Relaxed structures from a DFT study of the gas-phase ligand exchange Ga(CH3)3 + SiH(CH3)3 → GaH(CH3)2 + Si(CH3)4

They can include metastable forms and fragments. Learned potentials proposed many of the starting structures.

A free molecule (4 C, 12 H and 1 Si atoms, singlet), relaxed in ωB97X-D3(BJ):
17
pbc="F F F"
C -1.545 -0.305 -1.019
H -2.107 0.63 -1.175
H -2.215 -1.022 -0.518
H -1.292 -0.716 -2.01
Si 0 0 0
C 1.105 1.225 -0.892
H 0.589 2.186 -1.045
H 2.023 1.423 -0.315
H 1.405 0.842 -1.881
C 0.921 -1.616 0.237
H 1.219 -2.049 -0.732
H 0.295 -2.357 0.76
H 1.836 -1.467 0.834
C -0.482 0.696 1.673
H 0.408 0.885 2.296
H -1.026 1.649 1.565
H -1.134 -0.004 2.221
